Relaxed structures from a DFT study of gaseous SiH2(OSiMe3); name: dihydrido(trimethylsiloxo)silicon

They can include metastable forms and fragments. An ion may have rearranged or come apart. Learned potentials proposed many of the starting structures.

The neutral form of SiH2(OSiMe3) (3 C, 11 H, 1 O and 2 Si atoms, doublet), relaxed in ωB97X-D3(BJ):
17
pbc="F F F"
Si 2.806 0.227 0.172
H 3.688 1.364 0.567
H 3.025 -0.104 -1.272
C -1.419 1.509 -0.02
Si -0.261 0.059 0.12
C -0.744 -1.048 1.54
C -0.208 -0.912 -1.473
O 1.254 0.67 0.426
H -1.125 2.173 -0.848
H -2.45 1.168 -0.207
H -1.421 2.103 0.908
H -1.751 -1.469 1.383
H -0.753 -0.492 2.491
H -0.039 -1.888 1.644
H 0.488 -1.764 -1.401
H -1.206 -1.315 -1.715
H 0.116 -0.281 -2.315

The cation of SiH2(OSiMe3) (3 C, 11 H, 1 O and 2 Si atoms, charge +1, singlet), relaxed in ωB97X-D3(BJ):
17
pbc="F F F"
Si 2.66 0.482 1.045
H 2.888 0.352 2.491
H 3.759 0.856 0.144
C -0.951 1.613 -0.638
Si -0.364 -0.068 -0.146
C -1.271 -0.804 1.283
C -0.094 -1.229 -1.556
O 1.261 0.229 0.469
H -0.317 2.056 -1.422
H -1.973 1.536 -1.044
H -0.99 2.301 0.22
H -2.309 -1.024 0.984
H -1.315 -0.114 2.14
H -0.817 -1.751 1.613
H 0.364 -2.175 -1.227
H -1.066 -1.478 -2.014
H 0.536 -0.782 -2.34

The anion of SiH2(OSiMe3) (3 C, 11 H, 1 O and 2 Si atoms, charge -1, singlet), relaxed in ωB97X-D3(BJ):
17
pbc="F F F"
Si 2.806 0.051 0.943
H 3.194 -0.312 -0.516
H 2.208 -1.365 1.2
C -1.236 1.721 -0.389
Si -0.093 0.29 0.064
C -0.971 -0.734 1.377
C 0.117 -0.782 -1.465
O 1.3 0.9 0.605
H -0.786 2.337 -1.185
H -2.217 1.361 -0.743
H -1.403 2.372 0.486
H -1.924 -1.145 1.002
H -1.183 -0.12 2.268
H -0.324 -1.57 1.688
H 0.767 -1.64 -1.233
H -0.857 -1.154 -1.83
H 0.601 -0.21 -2.274

The neutral form of SiH(OSiMe3) (3 C, 10 H, 1 O and 2 Si atoms, singlet), relaxed in ωB97X-D3(BJ):
16
pbc="F F F"
Si -1.395 1.72 -2.142
H -1.366 0.253 -2.639
C 1.373 -0.529 -0.935
Si 0.019 0.203 0.115
C -1.334 -1.043 0.421
C 0.696 0.863 1.718
O -0.64 1.506 -0.705
H 1.84 -1.389 -0.427
H 0.976 -0.882 -1.9
H 2.163 0.212 -1.137
H -1.759 -1.402 -0.53
H -0.944 -1.916 0.969
H -2.148 -0.604 1.02
H -0.1 1.327 2.321
H 1.148 0.055 2.316
H 1.47 1.625 1.535

The cation of SiH(OSiMe3) (3 C, 10 H, 1 O and 2 Si atoms, charge +1, doublet), relaxed in ωB97X-D3(BJ):
16
pbc="F F F"
Si -1.301 2.159 -1.736
H -1.96 1.982 -3.084
C 1.548 -0.789 -0.779
Si 0.087 -0.118 0.125
C -1.189 -1.371 0.58
C 0.502 1.076 1.474
O -0.732 0.876 -1.097
H 2.122 -1.444 -0.104
H 1.245 -1.392 -1.649
H 2.225 0.01 -1.118
H -1.493 -1.975 -0.288
H -0.769 -2.058 1.333
H -2.084 -0.906 1.021
H -0.399 1.536 1.91
H 1.02 0.54 2.287
H 1.179 1.872 1.126

The anion of SiH(OSiMe3) (3 C, 10 H, 1 O and 2 Si atoms, charge -1, doublet), relaxed in ωB97X-D3(BJ):
16
pbc="F F F"
Si -0.629 -3.086 -0.062
H 0.895 -2.775 0.124
C 0.985 0.075 -1.416
Si -0.283 -0.064 -0.035
C 0.614 0.088 1.61
C -1.448 1.413 -0.183
O -1.164 -1.415 -0.138
H 0.486 0.054 -2.399
H 1.678 -0.78 -1.372
H 1.566 1.01 -1.339
H 1.298 -0.765 1.742
H -0.107 0.074 2.444
H 1.196 1.024 1.668
H -2.2 1.393 0.623
H -0.9 2.369 -0.121
H -1.985 1.385 -1.146
